Relaxed crystal structures

PbBi2TeS3 (R-3m), relaxed in r2SCAN+rVV10:
{"group": "R-3m", "cell": {"a": 4.155, "c": 79.005}, "sites": [["Pb", "6c", 0, 0, 0.1447], ["Bi", "6c", 0, 0, 0.3561], ["Bi", "6c", 0, 0, 0.4334], ["Te", "6c", 0, 0, 0.0772], ["S", "3a", 0, 0, 0], ["S", "3b", 0, 0, 0.5], ["S", "6c", 0, 0, 0.2105], ["S", "6c", 0, 0, 0.2934]]}

Ca7Bi2S10 (R-3m), relaxed in r2SCAN+rVV10:
{"group": "R-3m", "cell": {"a": 4.015, "c": 97.013}, "sites": [["Ca", "3a", 0, 0, 0], ["Ca", "6c", 0, 0, 0.3671], ["Ca", "6c", 0, 0, 0.2658], ["Ca", "6c", 0, 0, 0.1012], ["Bi", "6c", 0, 0, 0.4709], ["S", "6c", 0, 0, 0.3165], ["S", "6c", 0, 0, 0.0506], ["S", "6c", 0, 0, 0.4177], ["S", "6c", 0, 0, 0.2155], ["S", "6c", 0, 0, 0.1522]]}

Bi2Hf5S13 (R-3m), relaxed in r2SCAN+rVV10:
{"group": "R-3m", "cell": {"a": 3.707, "c": 117.612}, "sites": [["Hf", "3b", 0, 0, 0.5], ["Hf", "6c", 0, 0, 0.401], ["Hf", "6c", 0, 0, 0.4505], ["Bi", "6c", 0, 0, 0.3502], ["S", "3a", 0, 0, 0], ["S", "6c", 0, 0, 0.3029], ["S", "6c", 0, 0, 0.0558], ["S", "6c", 0, 0, 0.2537], ["S", "6c", 0, 0, 0.1053], ["S", "6c", 0, 0, 0.2042], ["S", "6c", 0, 0, 0.1547]]}

Bi2Zr5S13 (R-3m), relaxed in r2SCAN+rVV10:
{"group": "R-3m", "cell": {"a": 3.744, "c": 117.117}, "sites": [["Zr", "3b", 0, 0, 0.5], ["Zr", "6c", 0, 0, 0.4008], ["Zr", "6c", 0, 0, 0.4504], ["Bi", "6c", 0, 0, 0.3502], ["S", "3a", 0, 0, 0], ["S", "6c", 0, 0, 0.303], ["S", "6c", 0, 0, 0.0555], ["S", "6c", 0, 0, 0.2538], ["S", "6c", 0, 0, 0.105], ["S", "6c", 0, 0, 0.2042], ["S", "6c", 0, 0, 0.1546]]}

Bi2Th5S13 (R-3m), relaxed in r2SCAN+rVV10:
{"group": "R-3m", "cell": {"a": 4.183, "c": 114.756}, "sites": [["Th", "3b", 0, 0, 0.5], ["Th", "6c", 0, 0, 0.3981], ["Th", "6c", 0, 0, 0.4491], ["Bi", "6c", 0, 0, 0.349], ["S", "3a", 0, 0, 0], ["S", "6c", 0, 0, 0.306], ["S", "6c", 0, 0, 0.0527], ["S", "6c", 0, 0, 0.2564], ["S", "6c", 0, 0, 0.1036], ["S", "6c", 0, 0, 0.2055], ["S", "6c", 0, 0, 0.1546]]}

Bi2Hf5S13 (C2/m), relaxed in r2SCAN+rVV10:
{"group": "C2/m", "cell": {"a": 19.016, "b": 3.68, "c": 16.58, "beta": 124.58}, "sites": [["Hf", "2a", 0, 0, 0], ["Hf", "4i", 0.6999, 0, 0.1398], ["Hf", "4i", 0.4034, 0, 0.3148], ["Bi", "4i", 0.1359, 0, 0.461], ["S", "2d", 0, 0.5, 0.5], ["S", "4i", 0.1857, 0, 0.6773], ["S", "4i", 0.1269, 0, 0.175], ["S", "4i", 0.5724, 0, 0.964], ["S", "4i", 0.2851, 0, 0.127], ["S", "4i", 0.979, 0, 0.2874], ["S", "4i", 0.6766, 0, 0.3855]]}

Bi2Hf5S13 (C2/m), relaxed in r2SCAN+rVV10:
{"group": "C2/m", "cell": {"a": 20.207, "b": 3.725, "c": 15.299, "beta": 123.32}, "sites": [["Hf", "2a", 0, 0, 0], ["Hf", "4i", 0.6858, 0, 0.1479], ["Bi", "4i", 0.385, 0, 0.2745], ["Hf", "4i", 0.0905, 0, 0.464], ["S", "2d", 0, 0.5, 0.5], ["S", "4i", 0.1896, 0, 0.6677], ["S", "4i", 0.1195, 0, 0.1881], ["S", "4i", 0.5662, 0, 0.9602], ["S", "4i", 0.2427, 0, 0.0927], ["S", "4i", 0.9821, 0, 0.2759], ["S", "4i", 0.6573, 0, 0.4476]]}
